Relaxed crystal structures

MgSc2Se4 (Cmcm), relaxed in r2SCAN:
{"group": "Cmcm", "cell": {"a": 3.791, "b": 12.55, "c": 13.333}, "sites": [["Mg", "4c", 0, 0.3886, 0.25], ["Sc", "8f", 0, 0.1338, 0.0708], ["Se", "4c", 0, 0.035, 0.25], ["Se", "8f", 0, 0.225, 0.6182], ["Se", "4b", 0, 0.5, 0]]}

MgSc2Se4 (P21/c), relaxed in r2SCAN:
{"group": "P2_1/c", "cell": {"a": 6.611, "b": 13.391, "c": 7.685, "beta": 106.83}, "sites": [["Mg", "4e", 0.1695, 0.1888, 0.2896], ["Sc", "4e", 0.2815, 0.5721, 0.5731], ["Sc", "4e", 0.275, 0.5686, 0.0665], ["Se", "4e", 0.0013, 0.0038, 0.2476], ["Se", "4e", 0.0816, 0.7497, 0.0222], ["Se", "4e", 0.4531, 0.1151, 0.1169], ["Se", "4e", 0.4496, 0.1186, 0.6089]]}

MgSc2Se4 (P6122), relaxed in r2SCAN:
{"group": "P6_122", "cell": {"a": 7.725, "c": 18.917}, "sites": [["Mg", "6a", 0.0144, 0, 0], ["Sc", "12c", 0.4896, -0.0014, 0.1571], ["Se", "6b", 0.1641, 0.3282, 0.25], ["Se", "6b", 0.6553, 0.3106, 0.25], ["Se", "12c", 0.1711, 0.8345, 0.2495]]}

MgSc2Se4 (Imma), relaxed in r2SCAN:
{"group": "Imma", "cell": {"a": 7.748, "b": 7.828, "c": 10.702}, "sites": [["Mg", "4b", 0, 0, 0.5], ["Sc", "4a", 0, 0, 0], ["Sc", "4d", 0.25, 0.25, 0.75], ["Se", "8h", 0, -0.0092, 0.2495], ["Se", "8i", 0.2468, 0.25, 0.0034]]}

MgSc2Se4 (Pmma), relaxed in r2SCAN:
{"group": "Pmma", "cell": {"a": 13.26, "b": 3.848, "c": 6.579}, "sites": [["Mg", "2e", 0.25, 0, 0.6452], ["Sc", "2a", 0, 0, 0], ["Sc", "2d", 0, 0.5, 0.5], ["Se", "4i", 0.1155, 0, 0.3333], ["Se", "4j", 0.1194, 0.5, 0.831]]}

MgSe (Cmc21), relaxed in r2SCAN:
{"group": "Cmc2_1", "cell": {"a": 3.87, "b": 15.636, "c": 6.407}, "sites": [["Mg", "4a", 0, 0.0394, 0.0316], ["Mg", "4a", 0, 0.6882, 0.5], ["Se", "4a", 0, 0.1807, 0.2424], ["Se", "4a", 0, 0.555, 0.7372]]}

MgSe (Cmc21), relaxed in r2SCAN:
{"group": "Cmc2_1", "cell": {"a": 4.045, "b": 49.018, "c": 6.199}, "sites": [["Mg", "4a", 0, 0.0134, 0.03], ["Mg", "4a", 0, 0.5597, 0.4973], ["Mg", "4a", 0, 0.1011, 0.997], ["Mg", "4a", 0, 0.6441, 0.4973], ["Mg", "4a", 0, 0.1862, 0.9976], ["Mg", "4a", 0, 0.7289, 0.4975], ["Se", "4a", 0, 0.5173, 0.739], ["Se", "4a", 0, 0.0586, 0.2442], ["Se", "4a", 0, 0.6019, 0.7435], ["Se", "4a", 0, 0.1436, 0.2425], ["Se", "4a", 0, 0.6865, 0.7429], ["Se", "4a", 0, 0.2287, 0.2427]]}
